Relaxed point defects in BaZnO2 (Cmcm)

Each is one defect in a periodic cell, named by the atoms that it adds and removes. Nearby atoms may have rearranged, and its site needn't be the most stable one. Unless it was free, the lattice is the bulk crystal's, which may come from another functional.

One Zn vacancy (Ba20O40Zn19, net moment 1.8 μB), relaxed in r2SCAN+rVV10:
79
Lattice="0 0 -11.8199 8.6589 -5.972 5.9099 17.3179 -23.888 11.8199" pbc="T T T"
Ba 1.692 -1.412 -10.342
Ba 3.464 -4.438 -7.412
O 1.743 -2.299 -7.332
O 5.151 -5.977 -5.9
Zn 10.355 -10.667 -4.432
O 8.659 -9.634 -4.432
Ba 6.967 -7.384 -4.432
Zn 5.078 -4.655 -4.432
O 3.369 -3.68 -4.432
Ba 1.737 -1.532 -4.432
O 10.387 -11.946 -2.955
O 5.151 -5.977 -2.965
O 8.659 -6.072 -2.893
Ba 13.854 -16.382 -1.453
O 12.132 -14.217 -1.47
Zn 10.396 -13.236 -1.488
Zn 13.857 -13.219 -1.481
Ba 8.659 -10.448 -1.494
Ba 3.464 -4.438 -1.453
O 1.743 -2.299 -1.533
O 6.916 -8.271 -1.422
Zn 8.659 -7.295 -1.437
O 15.59 -17.918 0
O 10.375 -11.962 -0.004
O 5.237 -5.933 -0.025
O 19.34 -21.466 1.477
Ba 17.318 -19.766 1.477
Zn 12.077 -16.619 1.477
Zn 15.622 -16.639 1.477
O 13.851 -15.661 1.477
Ba 12.128 -13.494 1.477
Zn 10.355 -10.681 1.477
O 8.659 -9.661 1.477
Ba 6.922 -7.504 1.477
Zn 5.24 -4.675 1.477
O 3.466 -3.717 1.477
O 20.825 -23.893 2.945
O 15.59 -17.918 2.955
O 10.375 -11.962 2.959
O 5.237 -5.933 2.98
Ba 19.029 -22.372 4.275
O 22.504 -26.161 4.425
Zn 20.778 -25.163 4.436
O 17.318 -20.205 4.383
Zn 15.581 -19.208 4.422
Ba 13.854 -16.382 4.408
O 12.132 -14.217 4.425
Zn 10.396 -13.236 4.443
Zn 13.857 -13.219 4.436
Ba 8.659 -10.448 4.449
O 6.916 -8.271 4.377
Zn 8.659 -7.295 4.392
O 8.659 -6.072 5.848
O 17.318 -23.885 5.913
O 20.74 -23.849 5.885
O 15.602 -17.934 5.905
O 10.387 -11.946 5.91
O 23.954 -27.438 7.387
Ba 22.491 -25.343 7.387
Zn 17.318 -22.599 7.387
O 19.028 -21.585 7.387
Ba 17.318 -19.467 7.387
Zn 15.621 -16.653 7.387
Zn 12.24 -16.599 7.387
O 13.949 -15.624 7.387
Ba 12.145 -13.399 7.387
O 17.318 -23.885 8.861
O 20.74 -23.849 8.89
O 15.602 -17.934 8.869
Ba 24.266 -28.344 10.185
O 22.504 -26.161 10.35
Zn 20.778 -25.163 10.339
O 17.318 -20.205 10.392
Zn 15.581 -19.208 10.353
Ba 19.029 -22.372 10.5
O 20.825 -23.893 11.83
O 24.267 -27.557 13.297
Ba 22.507 -25.438 13.297
Ba 24.266 -28.344 16.41
